Relaxed structures from a DFT study of Ge on Si's site next to interstitial N in Si (Fd-3m)

They can include metastable forms, forms that only their symmetry keeps from distorting, and reference structures, such as a clean host or a free molecule. Many lattices were held, and may come from another functional. Learned potentials proposed many of the starting structures, and made any amorphous part.

A supercell with the defect (1 Ge, 1 N and 215 Si atoms, charge +1), relaxed in r2SCAN:
217
Lattice="16.3327 0 0 0 0 16.3327 0 -16.3327 0" pbc="T T T"
Si 11.555 -15.653 0.693
Si 0.689 -15.644 0.696
Si 6.147 -15.646 0.682
Si 3.425 -12.91 0.695
Si 8.848 -12.93 0.677
Si 14.29 -12.917 0.692
Si 0.688 -10.18 0.684
Si 6.127 -10.206 0.682
Si 11.568 -10.21 0.677
Si 3.403 -7.484 0.676
Si 8.843 -7.489 0.682
Si 14.283 -7.511 0.682
Si 0.68 -4.775 0.689
Si 6.122 -4.765 0.676
Si 11.548 -4.787 0.693
Si 8.817 -2.051 0.685
Si 14.282 -2.051 0.697
Si 3.413 -2.042 0.689
Si 4.792 -14.279 2.036
Si 10.201 -14.288 2.046
Si 15.654 -14.281 2.042
Si 7.49 -11.568 2.04
Si 12.927 -11.561 2.047
Si 2.054 -11.542 2.035
Si 10.207 -8.851 2.041
Si 4.765 -8.843 2.039
Si 15.652 -8.846 2.047
Si 12.918 -6.152 2.035
Si 2.045 -6.131 2.044
Si 7.482 -6.126 2.04
Si 4.771 -3.405 2.045
Si 10.182 -3.415 2.034
Si 15.651 -3.412 2.042
Si 2.051 -0.679 2.041
Si 7.484 -0.681 2.047
Si 12.921 -0.682 2.043
Si 8.839 -15.652 3.403
Si 14.289 -15.65 3.39
Si 3.428 -15.646 3.379
Si 0.689 -12.907 3.38
Si 6.138 -12.925 3.413
Si 11.564 -12.926 3.4
Si 3.409 -10.195 3.412
Si 8.848 -10.21 3.404
Si 14.29 -10.202 3.404
Si 0.682 -7.493 3.402
Si 6.123 -7.485 3.403
Si 11.563 -7.499 3.412
Si 3.407 -4.769 3.398
Si 8.835 -4.771 3.412
Si 14.283 -4.79 3.379
Si 11.545 -2.052 3.38
Si 0.685 -2.046 3.39
Si 6.131 -2.044 3.403
Si 2.075 -14.262 4.71
Si 12.929 -14.29 4.747
Si 15.663 -11.553 4.747
Si 15.644 -6.144 4.745
Si 2.046 -3.406 4.746
Si 12.902 -3.435 4.71
Si 4.783 -0.671 4.745
Si 10.192 -0.691 4.747
Si 15.654 -0.681 4.736
Si 7.493 -14.289 4.775
Si 4.774 -11.56 4.766
Si 10.209 -11.57 4.768
Si 12.929 -8.852 4.774
Si 2.045 -8.839 4.775
Si 7.486 -8.847 4.762
Si 4.764 -6.125 4.766
Si 10.2 -6.134 4.766
Si 7.48 -3.405 4.775
Si 0.718 -15.625 6.041
Si 14.263 -2.079 6.039
Si 6.127 -15.651 6.13
Si 11.549 -15.653 6.086
Si 3.409 -12.924 6.118
Si 8.858 -12.931 6.137
Si 14.291 -12.912 6.087
Si 0.682 -10.205 6.129
Si 6.131 -10.203 6.13
Si 11.569 -10.218 6.135
Si 3.404 -7.474 6.138
Si 8.842 -7.492 6.13
Si 14.29 -7.488 6.13
Si 0.684 -4.791 6.083
Si 6.114 -4.765 6.136
Si 11.563 -4.77 6.119
Si 3.429 -2.046 6.083
Si 8.844 -2.044 6.13
Si 15.706 -14.246 7.392
Si 15.613 -3.45 7.393
Si 12.888 -0.734 7.392
Si 2.092 -0.641 7.393
Si 4.764 -14.284 7.485
Si 10.223 -14.307 7.486
Si 2.049 -11.567 7.484
Si 7.492 -11.569 7.489
Si 12.946 -11.582 7.485
Si 10.208 -8.852 7.489
Si 4.766 -8.842 7.488
Si 15.653 -8.847 7.49
Si 2.03 -6.109 7.489
Si 7.481 -6.126 7.488
Si 12.924 -6.124 7.486
Si 4.749 -3.391 7.488
Si 10.208 -3.409 7.486
Si 7.486 -0.681 7.49
Si 14.486 -15.846 8.565
Si 0.537 -1.897 8.593
Si 3.402 -15.655 8.841
Si 11.652 -13.011 8.838
Si 0.681 -12.928 8.842
Si 6.128 -12.928 8.848
Si 3.405 -10.204 8.848
Si 14.294 -10.213 8.85
Si 0.678 -7.48 8.849
Si 11.567 -7.489 8.848
Si 8.843 -4.767 8.848
Si 14.294 -4.763 8.841
Si 6.119 -2.04 8.849
Si 11.568 -2.041 8.843
Si 8.852 -15.656 8.85
Si 8.869 -10.231 8.853
Si 6.101 -7.463 8.852
Si 3.31 -4.671 8.853
N 15.675 -0.7 9.144
Ge 13.118 -14.48 10.198
Si 2.043 -14.289 10.199
Si 7.489 -14.291 10.206
Si 4.766 -11.566 10.208
Si 10.259 -11.62 10.199
Si 15.666 -11.566 10.21
Si 12.93 -8.851 10.206
Si 2.045 -8.839 10.206
Si 7.485 -8.846 10.203
Si 4.711 -6.073 10.196
Si 10.205 -6.127 10.208
Si 15.646 -6.12 10.208
Si 7.478 -3.406 10.206
Si 12.928 -3.405 10.2
Si 1.875 -3.236 10.182
Si 4.759 -0.675 10.208
Si 10.205 -0.694 10.211
Si 15.609 -0.644 10.842
Si 6.125 -15.65 11.568
Si 11.578 -15.706 11.588
Si 3.403 -12.929 11.571
Si 8.86 -12.939 11.564
Si 14.345 -12.941 11.588
Si 0.688 -10.201 11.569
Si 6.127 -10.205 11.568
Si 11.577 -10.223 11.564
Si 3.395 -7.468 11.564
Si 8.843 -7.489 11.568
Si 14.288 -7.487 11.567
Si 6.105 -4.757 11.563
Si 11.566 -4.766 11.572
Si 0.65 -4.727 11.559
Si 8.839 -2.051 11.569
Si 3.364 -2.011 11.56
Si 0.783 -15.528 11.774
Si 14.164 -2.148 11.775
Si 4.77 -14.288 12.931
Si 10.225 -14.3 12.921
Si 2.046 -11.561 12.932
Si 7.496 -11.568 12.921
Si 12.939 -11.586 12.92
Si 10.206 -8.858 12.921
Si 4.764 -8.834 12.92
Si 15.653 -8.845 12.925
Si 2.03 -6.097 12.912
Si 7.472 -6.125 12.92
Si 12.926 -6.132 12.932
Si 4.736 -3.392 12.912
Si 10.199 -3.407 12.934
Si 7.484 -0.681 12.926
Si 15.658 -3.454 13.031
Si 2.091 -0.687 13.03
Si 15.652 -14.224 13.056
Si 12.862 -0.68 13.055
Si 8.852 -15.657 14.284
Si 3.441 -15.629 14.343
Si 14.284 -15.647 14.346
Si 6.133 -12.924 14.285
Si 11.573 -12.934 14.289
Si 3.41 -10.197 14.285
Si 8.847 -10.209 14.29
Si 14.294 -10.214 14.282
Si 0.677 -7.473 14.277
Si 6.123 -7.485 14.29
Si 11.561 -7.496 14.285
Si 3.397 -4.759 14.287
Si 8.834 -4.773 14.285
Si 14.267 -4.804 14.344
Si 0.681 -2.044 14.342
Si 6.111 -2.04 14.276
Si 0.711 -12.881 14.36
Si 11.519 -2.072 14.36
Si 7.496 -14.288 15.64
Si 4.773 -11.56 15.645
Si 10.209 -11.57 15.648
Si 12.927 -8.858 15.64
Si 2.044 -8.832 15.637
Si 4.762 -6.122 15.647
Si 10.198 -6.134 15.645
Si 7.471 -3.405 15.637
Si 2.062 -14.275 15.688
Si 12.917 -14.278 15.681
Si 15.651 -11.538 15.681
Si 7.486 -8.847 15.65
Si 15.653 -6.15 15.675
Si 2.052 -3.414 15.675
Si 12.914 -3.422 15.687
Si 4.788 -0.682 15.674
Si 10.177 -0.679 15.682
Si 15.651 -0.68 15.689
